Relaxed structures from a DFT study of interstitial H in amorphous In-Zn oxide (In:Zn = 1:5)

They can include metastable forms and reference structures, such as a clean host or a free molecule. Learned potentials proposed many of the starting structures, and made any amorphous part.

A periodic cell (HIn12O78Zn60, charge +1), relaxed in r2SCAN:
151
Lattice="12.1805 0 0 0 12.1805 0 0 0 12.1805" pbc="T T T"
Zn 1.185 11.997 0.234
O 4.855 10.512 0.253
O 9.483 1.391 0.396
O 0.9 1.782 0.74
Zn 5.025 2.698 0.764
Zn 9.013 9.11 0.919
Zn 6.563 10.833 0.987
O 8.724 7.16 1.064
O 4.27 0.943 1.236
In 1.238 4.167 1.191
O 1.08 6.285 1.211
Zn 10.707 6.955 1.25
Zn 7.808 1.03 1.298
O 11.183 3.91 1.295
Zn 2.97 6.678 1.273
O 11.074 8.976 1.388
In 11.094 1.789 1.477
Zn 7.724 4.446 1.493
O 6.797 2.668 1.59
O 3.359 3.57 1.578
O 4.114 8.208 1.573
O 1.811 10.841 1.644
O 6.108 5.647 1.708
Zn 0.939 9.056 1.666
Zn 3.648 10.138 1.727
O 7.321 9.298 1.926
Zn 2.668 1.754 2.034
Zn 7.039 7.326 2.159
O 9.505 11.465 2.599
O 6.791 12.05 2.642
Zn 4.652 4.692 2.741
Zn 4.934 0.251 3.062
Zn 10.536 4.417 3.147
O 10.868 6.362 3.08
Zn 10.805 10.065 3.054
O 8.567 4.151 3.31
O 0.999 4.27 3.3
O 3.316 5.951 3.259
Zn 0.675 6.32 3.277
O 1.634 8.178 3.299
O 10.918 1.918 3.517
Zn 7.094 2.597 3.484
Zn 3.679 7.855 3.51
In 7.894 10.467 3.634
O 3.907 10.795 3.566
Zn 1.881 11.272 3.592
O 1.903 1.11 3.656
Zn 9.646 0.556 4.052
O 7.459 6.917 4.063
Zn 9.448 7.136 4.13
O 0.173 10.414 4.113
O 5.766 3.903 4.154
O 9.46 9.106 4.203
In 0.538 2.641 4.486
Zn 7.272 5.089 4.586
O 4.769 1.039 4.857
O 8.023 1.639 4.881
Zn 2.524 5.12 4.899
O 11.069 4.051 5.184
O 4.511 8.24 5.165
O 0.94 6.375 5.338
Zn 6.441 7.947 5.325
In 0.989 8.598 5.252
O 6.726 9.988 5.275
Zn 4.712 10.271 5.275
O 2.594 3.168 5.611
Zn 4.624 3.465 5.644
O 9.948 11.732 5.635
In 2.812 0.949 5.707
In 9.376 3.027 5.691
O 2.059 11.141 5.816
Zn 6.359 1.076 5.911
In 12.055 11.477 5.969
O 0.466 1.344 6.108
O 9.941 6.946 6.059
Zn 9.802 9.034 6.11
O 4.049 5.316 6.278
O 8.052 4.512 6.393
In 11.624 5.581 6.549
O 11.713 9.312 6.562
Zn 3.746 7.224 6.673
O 2.166 8.324 6.995
O 5.635 2.534 7.106
O 7.098 7.656 7.134
Zn 6.975 9.937 7.246
O 4.721 10.483 7.27
O 7.161 12.126 7.319
Zn 2.831 10.175 7.368
O 9.915 2.144 7.526
In 9.313 0.006 7.578
Zn 2.341 3.302 7.617
In 8.622 6.253 7.595
Zn 11.929 2.189 7.724
O 2.917 1.243 7.801
Zn 7.116 3.51 7.832
O 0.558 4.044 7.759
O 9.081 9.935 7.791
O 11.368 11.717 8.017
H 6.588 0.098 8.089
Zn 4.781 5.023 8.115
Zn 11.076 9.867 8.345
O 10.59 5.691 8.407
O 4.397 6.899 8.524
Zn 1.037 8.334 8.625
Zn 4.578 1.81 8.666
O 6.715 5.225 8.84
O 1.627 10.341 8.896
O 3.712 3.647 8.978
Zn 1.969 0.143 9.099
In 6.289 7.503 9.135
O 6.67 9.615 9.21
Zn 4.94 10.522 9.264
O 0.519 1.441 9.402
O 7.619 2.567 9.507
Zn 0.167 4.825 9.529
Zn 9.584 2.441 9.562
O 1.297 6.627 9.627
O 8.56 7.358 9.632
O 9.309 0.408 9.729
O 11.516 8.675 9.689
Zn 8.547 9.433 9.708
O 5.288 0.345 9.803
Zn 10.527 7.034 9.824
Zn 11.394 0.071 9.868
Zn 3.179 7.196 9.977
Zn 7.197 0.811 10.281
O 3.917 9.058 10.261
O 10.998 3.432 10.382
Zn 6.952 4.08 10.537
Zn 3.332 4.279 10.791
Zn 2.255 9.963 10.753
Zn 0.509 2.458 10.985
O 2.528 11.944 10.986
O 1.441 4.125 11.217
O 6.234 7.296 11.275
O 5.227 3.866 11.417
O 9.398 9.863 11.369
Zn 8.156 6.7 11.473
Zn 0.778 6.895 11.516
Zn 11.459 9.574 11.537
Zn 4.346 0.038 11.62
O 3.509 6.146 11.612
O 11.018 6.331 11.577
O 11.615 11.569 11.626
Zn 9.433 11.821 11.683
Zn 10.253 4.477 11.832
O 8.295 4.733 11.81
Zn 4.943 8.631 11.913
O 1.151 8.822 11.879
O 7.383 12.05 11.918
Zn 5.356 5.746 12.116

A periodic cell (HIn12O78Zn60, charge +1), relaxed in HSE06:
151
Lattice="12.1805 0 0 0 12.1805 0 0 0 12.1805" pbc="T T T"
Zn 1.17 11.993 0.237
O 4.856 10.509 0.262
O 9.493 1.372 0.419
O 0.883 1.779 0.741
Zn 5.021 2.705 0.785
Zn 9.02 9.107 0.915
Zn 6.562 10.839 0.988
O 8.729 7.161 1.052
O 4.261 0.949 1.24
In 1.226 4.173 1.186
O 1.078 6.28 1.206
Zn 10.708 6.959 1.25
Zn 7.802 1.026 1.296
O 11.178 3.915 1.278
Zn 2.961 6.677 1.27
O 11.069 8.98 1.398
In 11.091 1.815 1.477
Zn 7.711 4.442 1.489
O 6.797 2.661 1.604
O 3.346 3.583 1.579
O 4.094 8.207 1.576
O 1.804 10.841 1.649
O 6.1 5.651 1.708
Zn 0.928 9.063 1.667
Zn 3.642 10.139 1.73
O 7.328 9.297 1.919
Zn 2.658 1.766 2.026
Zn 7.062 7.318 2.161
O 9.492 11.456 2.629
O 6.788 12.038 2.646
Zn 4.647 4.71 2.756
Zn 4.934 0.246 3.068
Zn 10.549 4.411 3.149
O 10.871 6.356 3.077
Zn 10.8 10.068 3.073
O 0.956 4.246 3.282
O 8.572 4.159 3.304
O 3.289 5.942 3.275
Zn 0.679 6.307 3.276
O 1.619 8.176 3.309
O 10.928 1.919 3.505
Zn 7.102 2.626 3.496
Zn 3.659 7.846 3.514
In 7.89 10.453 3.621
O 3.908 10.79 3.568
Zn 1.882 11.277 3.597
O 1.913 1.117 3.66
Zn 9.655 0.563 4.057
O 7.472 6.914 4.063
Zn 9.462 7.138 4.134
O 0.176 10.411 4.126
O 5.768 3.922 4.167
O 9.454 9.105 4.208
In 0.538 2.627 4.477
Zn 7.295 5.088 4.59
O 4.773 1.039 4.864
O 8.037 1.661 4.889
Zn 2.517 5.126 4.933
O 11.062 4.033 5.198
O 4.53 8.221 5.154
In 0.97 8.583 5.248
O 0.923 6.366 5.344
Zn 6.461 7.947 5.327
O 6.741 9.982 5.267
Zn 4.726 10.249 5.265
O 2.6 3.168 5.606
O 9.973 11.753 5.646
In 2.82 0.96 5.701
In 9.378 3.027 5.716
Zn 4.63 3.476 5.655
O 2.057 11.173 5.812
Zn 6.367 1.088 5.914
In 12.066 11.483 5.971
O 0.463 1.35 6.098
O 9.954 6.943 6.06
Zn 9.81 9.036 6.106
O 4.031 5.314 6.303
O 8.072 4.515 6.409
In 11.619 5.563 6.542
O 11.72 9.313 6.555
Zn 3.761 7.236 6.678
O 2.164 8.326 6.966
O 5.644 2.542 7.111
O 7.11 7.634 7.136
Zn 6.973 9.947 7.243
Zn 2.821 10.178 7.34
O 4.719 10.47 7.263
O 7.176 12.13 7.319
O 9.914 2.133 7.529
In 9.326 0.001 7.577
Zn 2.345 3.301 7.614
In 8.639 6.259 7.586
Zn 11.933 2.186 7.719
O 2.918 1.243 7.791
Zn 7.117 3.521 7.845
O 0.56 4.045 7.756
O 9.086 9.941 7.787
O 11.376 11.717 8.011
H 6.603 0.098 8.083
Zn 4.766 5.031 8.136
Zn 11.074 9.87 8.328
O 10.596 5.701 8.389
O 4.41 6.914 8.527
Zn 1.043 8.341 8.612
Zn 4.574 1.808 8.658
O 6.701 5.219 8.85
O 1.642 10.342 8.884
O 3.705 3.645 8.987
Zn 1.965 0.148 9.1
In 6.303 7.489 9.128
O 6.668 9.594 9.198
Zn 4.943 10.507 9.255
O 0.517 1.444 9.404
O 7.617 2.562 9.515
Zn 0.176 4.826 9.522
Zn 9.579 2.434 9.557
O 1.306 6.641 9.624
O 8.564 7.345 9.622
O 9.317 0.404 9.719
O 11.516 8.682 9.673
Zn 8.542 9.42 9.701
O 5.281 0.339 9.803
Zn 10.534 7.041 9.812
Zn 11.391 0.08 9.86
Zn 3.192 7.198 9.981
Zn 7.185 0.804 10.28
O 3.911 9.062 10.27
O 10.993 3.433 10.373
Zn 6.948 4.07 10.541
Zn 2.25 9.967 10.746
Zn 3.333 4.273 10.807
Zn 0.499 2.465 10.986
O 2.515 11.944 10.99
O 1.439 4.122 11.225
O 6.231 7.293 11.262
O 5.228 3.863 11.43
O 9.392 9.857 11.362
Zn 8.148 6.692 11.468
Zn 0.774 6.907 11.51
Zn 11.452 9.575 11.529
Zn 4.328 0.026 11.629
O 3.511 6.145 11.614
O 11.018 6.339 11.567
O 11.612 11.562 11.611
Zn 9.436 11.82 11.676
Zn 10.253 4.487 11.815
O 8.29 4.73 11.81
Zn 4.932 8.627 11.916
O 1.143 8.828 11.878
O 7.39 12.05 11.918
Zn 5.356 5.746 12.113

A periodic cell (HIn12O78Zn60, charge -1), relaxed in r2SCAN:
151
Lattice="12.1805 0 0 0 12.1805 0 0 0 12.1805" pbc="T T T"
O 4.876 10.526 0.231
Zn 1.196 12.01 0.245
O 9.477 1.401 0.379
O 0.932 1.799 0.757
Zn 5.028 2.723 0.777
Zn 8.998 9.163 0.946
Zn 6.624 10.863 0.886
Zn 7.709 1.107 1.102
O 8.668 7.216 1.064
In 1.274 4.16 1.217
O 1.101 6.27 1.244
Zn 10.627 6.993 1.238
O 4.299 0.952 1.283
O 11.241 3.889 1.323
Zn 3 6.675 1.322
In 11.103 1.753 1.445
O 11.078 8.98 1.421
O 6.795 2.708 1.593
O 3.361 3.574 1.594
Zn 7.737 4.484 1.61
O 4.133 8.221 1.569
O 6.107 5.665 1.711
Zn 0.944 9.102 1.689
Zn 3.652 10.152 1.679
O 1.818 10.878 1.664
O 7.287 9.326 1.936
Zn 2.696 1.747 2.055
Zn 7.019 7.342 2.231
O 6.828 12.067 2.546
O 9.53 11.411 2.627
Zn 4.68 4.681 2.766
O 10.744 6.346 3.045
Zn 5.002 0.191 3.098
Zn 10.505 4.397 3.138
Zn 10.798 10.016 3.14
Zn 0.539 6.418 3.209
O 3.394 5.996 3.267
O 1.668 8.2 3.281
O 8.598 4.068 3.376
O 1.086 4.289 3.373
O 10.989 1.838 3.483
Zn 7.151 2.586 3.512
Zn 3.724 7.934 3.535
O 3.922 10.733 3.516
In 7.881 10.483 3.637
Zn 1.942 11.267 3.628
O 1.987 1.123 3.704
Zn 9.645 0.547 4.047
O 5.726 3.756 4.102
O 7.35 6.892 4.145
O 0.213 10.406 4.124
Zn 9.335 7.058 4.193
O 9.419 9.057 4.237
In 0.537 2.612 4.473
Zn 2.367 5.177 4.763
O 8.034 1.57 4.917
O 4.885 0.581 5.048
Zn 6.804 5.22 5.015
O 11.082 4.019 5.16
O 0.646 6.498 5.199
O 4.511 8.306 5.218
In 0.992 8.603 5.257
O 6.767 10.085 5.341
Zn 4.756 10.428 5.299
Zn 6.443 8.042 5.461
In 9.327 3.066 5.636
O 10.041 11.735 5.617
O 2.781 3.189 5.656
Zn 4.698 3.576 5.745
In 2.897 0.974 5.758
O 2.117 11.155 5.829
In 12.119 11.48 5.982
O 0.547 1.367 6.115
O 9.853 6.909 6.113
Zn 6.429 0.931 6.17
Zn 9.77 8.989 6.158
O 5.249 5.413 6.251
H 2.739 5.673 6.309
O 8.078 4.492 6.48
In 11.558 5.583 6.536
Zn 3.78 7.002 6.552
O 11.706 9.309 6.574
O 2.184 8.278 6.98
O 5.679 2.513 7.14
O 7.156 7.716 7.226
Zn 2.896 10.084 7.341
O 4.762 10.504 7.332
Zn 6.938 10.247 7.36
In 9.361 0.043 7.536
O 9.957 2.19 7.497
Zn 2.369 3.366 7.621
O 7.28 0.049 7.69
Zn 11.949 2.197 7.718
O 0.563 4.06 7.742
In 8.586 6.23 7.714
O 2.919 1.299 7.844
O 9.127 9.947 7.825
Zn 7.189 3.454 7.896
O 11.438 11.746 8
Zn 5.044 5.039 8.154
Zn 11.089 9.9 8.347
O 10.638 5.733 8.455
O 4.399 6.866 8.492
Zn 1.046 8.334 8.592
Zn 4.606 1.832 8.669
O 3.786 3.753 8.924
O 1.69 10.343 8.877
O 6.896 5.236 8.972
Zn 2.006 0.14 9.106
In 6.242 7.619 9.132
O 6.672 9.694 9.312
Zn 4.924 10.607 9.317
O 0.559 1.463 9.409
O 7.66 2.527 9.549
Zn 0.138 4.859 9.503
Zn 9.617 2.425 9.573
O 9.451 0.419 9.716
O 1.289 6.639 9.652
O 8.603 7.404 9.696
O 11.562 8.725 9.708
Zn 8.571 9.45 9.709
Zn 7.163 0.575 9.823
Zn 11.452 0.075 9.869
O 5.145 0.377 9.871
Zn 10.556 7.096 9.862
Zn 3.187 7.17 9.942
O 3.929 9.032 10.252
O 11.018 3.453 10.403
Zn 7.03 4.002 10.629
Zn 3.358 4.319 10.749
Zn 2.266 9.946 10.742
Zn 0.544 2.489 10.979
O 2.521 11.923 11.01
O 1.484 4.136 11.233
O 6.219 7.302 11.254
O 5.24 3.878 11.417
O 9.414 9.888 11.393
Zn 8.124 6.69 11.477
Zn 0.803 6.907 11.55
O 3.508 6.165 11.626
O 11.037 6.347 11.607
Zn 11.465 9.61 11.568
O 11.633 11.597 11.649
Zn 9.388 11.863 11.61
Zn 4.342 0.082 11.659
O 7.352 12.086 11.738
Zn 10.281 4.487 11.868
O 8.331 4.739 11.905
Zn 4.94 8.632 11.918
O 1.158 8.837 11.908
Zn 5.365 5.752 12.113

A periodic cell (HIn12O78Zn60, charge -1), relaxed in HSE06:
151
Lattice="12.1805 0 0 0 12.1805 0 0 0 12.1805" pbc="T T T"
O 4.873 10.52 0.239
Zn 1.184 12.005 0.249
O 9.49 1.375 0.407
O 0.917 1.794 0.759
Zn 5.03 2.726 0.791
Zn 9.005 9.157 0.945
Zn 6.617 10.866 0.891
Zn 7.714 1.095 1.113
O 8.673 7.213 1.057
In 1.274 4.167 1.218
O 1.1 6.264 1.243
Zn 10.63 7 1.244
O 4.293 0.957 1.28
O 11.247 3.898 1.313
Zn 2.992 6.677 1.321
In 11.104 1.784 1.444
O 11.072 8.985 1.435
O 6.8 2.698 1.596
O 3.355 3.582 1.596
Zn 7.728 4.482 1.59
O 4.115 8.223 1.574
O 6.101 5.669 1.702
Zn 0.932 9.109 1.692
Zn 3.651 10.155 1.691
O 1.815 10.876 1.67
O 7.294 9.32 1.928
Zn 2.692 1.754 2.048
Zn 7.037 7.332 2.234
O 6.822 12.049 2.552
O 9.509 11.396 2.659
Zn 4.681 4.696 2.77
O 10.751 6.345 3.048
Zn 5.003 0.197 3.106
Zn 10.509 4.398 3.14
Zn 0.543 6.406 3.215
Zn 10.788 10.015 3.165
O 8.606 4.087 3.344
O 3.374 5.988 3.273
O 1.649 8.197 3.293
O 1.068 4.267 3.369
O 10.991 1.838 3.469
Zn 7.176 2.632 3.516
Zn 3.7 7.92 3.54
O 3.922 10.742 3.526
In 7.87 10.462 3.627
Zn 1.938 11.273 3.633
O 1.99 1.131 3.704
Zn 9.648 0.55 4.05
O 5.732 3.774 4.102
O 7.354 6.889 4.148
O 0.214 10.4 4.137
Zn 9.34 7.053 4.202
O 9.407 9.051 4.249
In 0.527 2.594 4.458
Zn 2.365 5.155 4.773
O 8.053 1.597 4.917
O 4.881 0.624 5.044
Zn 6.805 5.226 5.033
O 11.073 4.004 5.168
O 0.642 6.486 5.211
O 4.518 8.292 5.21
In 0.97 8.586 5.257
O 6.769 10.081 5.333
Zn 4.756 10.403 5.294
Zn 6.45 8.039 5.466
O 10.062 11.765 5.629
In 9.338 3.058 5.667
O 2.798 3.191 5.654
Zn 4.718 3.565 5.746
In 2.899 0.985 5.753
O 2.11 11.184 5.827
In 12.125 11.484 5.984
O 0.545 1.373 6.102
O 9.861 6.896 6.119
Zn 6.435 0.945 6.163
Zn 9.77 8.977 6.164
O 5.25 5.404 6.26
H 2.732 5.663 6.338
O 8.097 4.487 6.489
In 11.554 5.566 6.528
Zn 3.778 7.007 6.558
O 11.704 9.308 6.565
O 2.173 8.29 6.961
O 5.69 2.514 7.152
O 7.168 7.686 7.225
Zn 2.877 10.096 7.323
O 4.75 10.505 7.321
Zn 6.93 10.271 7.354
In 9.373 0.039 7.54
O 9.965 2.183 7.505
Zn 2.379 3.382 7.61
O 7.3 0.054 7.674
Zn 11.962 2.192 7.713
O 0.564 4.062 7.735
In 8.596 6.222 7.713
O 2.916 1.301 7.833
O 9.132 9.949 7.824
Zn 7.191 3.458 7.905
O 11.446 11.746 7.996
Zn 5.039 5.048 8.16
Zn 11.09 9.902 8.331
O 10.644 5.738 8.44
O 4.413 6.879 8.497
Zn 1.05 8.337 8.587
Zn 4.597 1.828 8.662
O 3.783 3.758 8.928
O 1.694 10.347 8.873
O 6.899 5.229 8.97
Zn 2.004 0.148 9.108
In 6.259 7.608 9.122
O 6.667 9.677 9.289
Zn 4.923 10.593 9.306
O 0.558 1.467 9.414
Zn 0.137 4.863 9.488
Zn 9.619 2.419 9.569
O 7.665 2.525 9.554
O 9.46 0.415 9.713
O 1.296 6.648 9.651
O 8.607 7.394 9.688
O 11.56 8.729 9.693
Zn 8.564 9.44 9.701
Zn 7.158 0.583 9.835
Zn 11.453 0.082 9.864
O 5.142 0.369 9.868
Zn 10.559 7.101 9.852
Zn 3.199 7.172 9.945
O 3.916 9.039 10.259
O 11.018 3.458 10.398
Zn 7.029 3.996 10.628
Zn 2.257 9.953 10.74
Zn 3.361 4.315 10.759
Zn 0.54 2.5 10.98
O 2.511 11.925 11.014
O 1.49 4.132 11.25
O 6.216 7.303 11.239
O 5.243 3.876 11.423
O 9.407 9.88 11.387
Zn 8.119 6.689 11.474
Zn 0.8 6.913 11.548
O 3.51 6.168 11.628
O 11.037 6.359 11.602
Zn 11.458 9.607 11.56
O 11.634 11.585 11.635
Zn 9.393 11.859 11.605
Zn 4.33 0.068 11.66
O 7.359 12.083 11.743
Zn 10.289 4.501 11.856
O 8.334 4.741 11.893
Zn 4.925 8.627 11.918
O 1.149 8.84 11.909
Zn 5.365 5.754 12.103

A periodic cell (HIn12O78Zn60, charge -1), relaxed in r2SCAN:
151
Lattice="12.1805 0 0 0 12.1805 0 0 0 12.1805" pbc="T T T"
O 4.867 10.505 0.182
Zn 1.201 11.98 0.279
O 9.486 1.429 0.453
O 0.878 1.757 0.751
Zn 5.043 2.711 0.811
Zn 6.607 10.871 0.842
Zn 8.994 9.133 0.867
O 8.715 7.187 1.025
Zn 7.745 1.086 1.243
In 1.26 4.17 1.245
O 1.087 6.288 1.25
Zn 2.985 6.625 1.22
Zn 10.681 6.996 1.238
O 4.266 0.956 1.288
O 4.15 8.095 1.348
O 11.234 3.898 1.36
O 11.066 9.009 1.377
In 11.098 1.764 1.564
O 3.389 3.603 1.633
Zn 7.744 4.404 1.597
O 6.146 5.65 1.642
O 1.983 10.807 1.639
Zn 0.949 9.086 1.685
Zn 3.801 10.061 1.737
O 6.761 2.674 1.757
O 7.299 9.318 1.846
Zn 2.672 1.775 2.041
Zn 7.019 7.348 2.123
O 6.723 12.003 2.549
O 9.43 11.497 2.599
Zn 4.707 4.803 2.736
Zn 10.73 10.1 3.036
O 10.88 6.437 3.07
Zn 4.96 0.291 3.162
Zn 10.57 4.49 3.167
O 3.381 6.086 3.221
H 4.5 9.705 3.187
Zn 0.67 6.47 3.286
O 1.675 8.289 3.333
O 1.11 4.338 3.383
O 8.64 4.269 3.355
Zn 3.756 8.004 3.432
Zn 1.806 11.341 3.51
O 1.744 1.151 3.557
O 10.896 1.929 3.599
In 7.8 10.462 3.595
Zn 6.75 2.492 3.698
O 7.411 6.998 4.043
O 0.115 10.524 4.012
Zn 9.543 0.575 4.058
Zn 9.407 7.159 4.099
O 5.75 4.161 4.234
O 9.386 9.128 4.167
O 3.686 11.562 4.322
In 0.564 2.657 4.52
Zn 7.362 5.149 4.615
O 5.29 1.488 4.722
Zn 2.504 5.176 4.737
O 8.08 1.691 4.926
O 11.143 4.109 5.167
O 0.948 6.483 5.307
O 4.465 8.184 5.255
In 1.098 8.745 5.328
O 6.686 10.044 5.318
Zn 6.43 7.999 5.391
Zn 4.647 10.212 5.359
Zn 4.604 3.308 5.547
O 2.635 2.921 5.584
In 9.459 3.048 5.644
O 9.878 11.703 5.619
In 2.718 0.742 5.711
In 11.944 11.445 5.939
O 9.883 6.926 6.025
O 1.819 10.844 5.974
O 0.494 1.273 6.099
Zn 9.689 9.036 6.085
Zn 6.473 1.08 6.193
O 8.117 4.489 6.409
O 3.669 5.174 6.387
In 11.63 5.686 6.506
O 11.61 9.251 6.483
Zn 3.674 7.132 6.719
O 7.075 7.511 7.129
O 2.142 8.253 7.138
O 5.589 2.683 7.206
Zn 6.875 10.277 7.33
O 4.717 10.355 7.348
Zn 2.435 3.827 7.367
O 10.027 2.169 7.499
Zn 2.815 10.137 7.519
In 9.31 0.036 7.571
O 7.214 0.08 7.642
In 8.636 6.216 7.621
O 3.1 0.745 7.74
Zn 12.049 2.199 7.71
O 0.566 4.109 7.698
Zn 7.226 3.469 7.843
O 9.044 9.91 7.786
O 11.351 11.665 8.004
Zn 4.887 4.858 8.173
Zn 11.044 9.802 8.282
O 10.629 5.735 8.396
O 4.42 6.735 8.519
Zn 4.488 1.749 8.608
Zn 1.008 8.318 8.73
O 3.607 3.572 8.944
O 6.768 5.167 8.89
O 1.563 10.283 9.014
In 6.272 7.506 9.082
Zn 1.991 0.089 9.151
O 6.649 9.607 9.252
Zn 4.941 10.59 9.32
O 0.569 1.427 9.396
Zn 9.649 2.427 9.538
O 7.694 2.537 9.492
Zn 0.14 4.821 9.5
O 8.569 7.336 9.642
O 9.43 0.43 9.733
O 1.27 6.579 9.677
O 11.465 8.677 9.71
Zn 8.543 9.413 9.685
Zn 11.451 0.02 9.848
O 5.157 0.35 9.878
Zn 7.14 0.648 9.896
Zn 10.515 7.019 9.867
Zn 3.186 7.116 9.945
O 3.898 8.991 10.199
O 11.031 3.453 10.384
Zn 7.001 3.978 10.577
Zn 3.318 4.195 10.765
Zn 2.295 9.927 10.824
Zn 0.519 2.43 10.998
O 2.521 11.913 11.039
O 6.239 7.241 11.208
O 1.452 4.077 11.288
O 9.379 9.923 11.345
O 5.242 3.799 11.408
Zn 8.129 6.627 11.463
Zn 11.445 9.607 11.534
O 3.5 6.037 11.556
O 11.02 6.299 11.606
Zn 0.774 6.878 11.555
O 11.64 11.582 11.648
Zn 9.389 11.906 11.636
Zn 4.337 0.09 11.67
Zn 4.974 8.612 11.814
O 7.356 12.16 11.788
Zn 10.275 4.433 11.884
O 8.315 4.671 11.878
O 1.127 8.809 11.911
Zn 5.353 5.709 12.063

A periodic cell (HIn12O78Zn60, charge -1), relaxed in HSE06:
151
Lattice="12.1805 0 0 0 12.1805 0 0 0 12.1805" pbc="T T T"
O 4.873 10.499 0.171
Zn 1.186 11.979 0.278
O 9.5 1.41 0.469
O 0.868 1.75 0.755
Zn 5.037 2.715 0.839
Zn 8.993 9.129 0.86
Zn 6.597 10.877 0.853
O 8.716 7.186 1.01
Zn 7.75 1.078 1.247
Zn 2.983 6.623 1.224
Zn 10.677 7.002 1.239
O 4.258 0.955 1.287
In 1.262 4.179 1.257
O 1.086 6.285 1.253
O 11.239 3.904 1.353
O 4.134 8.102 1.355
O 11.055 9.013 1.385
In 11.102 1.787 1.554
Zn 7.729 4.404 1.586
O 6.138 5.657 1.641
O 1.968 10.81 1.645
O 3.381 3.609 1.651
Zn 0.934 9.098 1.688
Zn 3.786 10.063 1.713
O 6.766 2.668 1.758
O 7.307 9.317 1.844
Zn 2.665 1.777 2.036
Zn 7.04 7.343 2.13
O 9.41 11.499 2.63
O 6.719 11.99 2.55
Zn 4.714 4.823 2.757
Zn 10.718 10.11 3.047
O 10.876 6.423 3.065
Zn 4.965 0.303 3.17
Zn 10.56 4.475 3.171
O 3.365 6.085 3.223
H 4.487 9.744 3.186
O 8.629 4.274 3.342
Zn 0.663 6.47 3.285
O 1.658 8.297 3.344
O 1.1 4.323 3.389
Zn 3.738 8.006 3.437
Zn 1.811 11.342 3.518
O 1.753 1.151 3.564
O 10.92 1.93 3.576
In 7.793 10.457 3.585
Zn 6.782 2.522 3.703
O 7.422 6.995 4.048
O 0.108 10.534 4.013
Zn 9.567 0.59 4.069
Zn 9.418 7.167 4.101
O 5.753 4.176 4.25
O 9.376 9.131 4.169
O 3.693 11.585 4.35
In 0.566 2.64 4.508
Zn 7.376 5.148 4.621
O 5.339 1.501 4.7
Zn 2.493 5.173 4.741
O 8.117 1.721 4.937
O 11.135 4.09 5.175
O 4.475 8.184 5.247
O 0.936 6.482 5.305
In 1.085 8.75 5.324
O 6.697 10.042 5.312
Zn 6.439 8.003 5.392
Zn 4.658 10.212 5.357
Zn 4.616 3.278 5.541
O 2.65 2.902 5.586
O 9.894 11.72 5.633
In 2.699 0.736 5.72
In 9.468 3.053 5.7
In 11.946 11.446 5.938
O 9.903 6.927 6.021
O 1.807 10.845 5.96
O 0.492 1.272 6.089
Zn 9.695 9.053 6.077
Zn 6.506 1.092 6.181
O 8.136 4.497 6.436
O 3.651 5.175 6.391
In 11.634 5.672 6.488
O 11.612 9.259 6.473
Zn 3.67 7.137 6.711
O 7.08 7.474 7.125
O 2.131 8.257 7.115
O 5.598 2.664 7.203
Zn 6.864 10.295 7.329
O 4.711 10.363 7.348
Zn 2.439 3.816 7.363
O 10.04 2.159 7.516
Zn 2.806 10.137 7.501
In 9.321 0.029 7.58
O 7.238 0.078 7.628
In 8.663 6.234 7.603
O 3.087 0.738 7.738
Zn 12.062 2.189 7.712
O 0.568 4.106 7.684
O 9.055 9.909 7.787
Zn 7.2 3.491 7.861
O 11.359 11.669 8.001
Zn 4.855 4.872 8.176
Zn 11.049 9.809 8.27
O 10.646 5.75 8.373
O 4.419 6.754 8.511
Zn 4.485 1.737 8.596
Zn 1.014 8.316 8.723
O 3.603 3.567 8.949
O 6.727 5.158 8.907
O 1.57 10.278 9.006
In 6.281 7.477 9.07
Zn 1.986 0.086 9.158
O 6.645 9.572 9.23
Zn 4.944 10.567 9.322
O 0.569 1.43 9.408
Zn 9.646 2.425 9.538
O 7.695 2.538 9.497
Zn 0.128 4.83 9.473
O 8.574 7.313 9.625
O 9.437 0.43 9.732
O 1.273 6.582 9.677
O 11.467 8.68 9.694
Zn 8.534 9.395 9.674
Zn 11.447 0.031 9.845
O 5.158 0.34 9.877
Zn 7.135 0.655 9.912
Zn 10.522 7.028 9.857
Zn 3.195 7.113 9.948
O 3.886 8.989 10.21
O 11.033 3.465 10.376
Zn 6.99 3.966 10.584
Zn 3.322 4.186 10.78
Zn 2.284 9.926 10.82
Zn 0.519 2.448 11.001
O 2.511 11.906 11.045
O 6.237 7.234 11.192
O 1.465 4.072 11.319
O 9.371 9.909 11.333
O 5.238 3.794 11.427
Zn 8.122 6.617 11.456
Zn 11.438 9.603 11.526
O 3.502 6.039 11.56
O 11.018 6.309 11.599
Zn 0.773 6.879 11.556
O 11.635 11.57 11.637
Zn 9.392 11.899 11.63
Zn 4.326 0.078 11.669
Zn 4.965 8.6 11.815
O 7.366 12.156 11.794
Zn 10.283 4.445 11.876
O 8.316 4.667 11.872
O 1.116 8.809 11.913
Zn 5.352 5.707 12.06
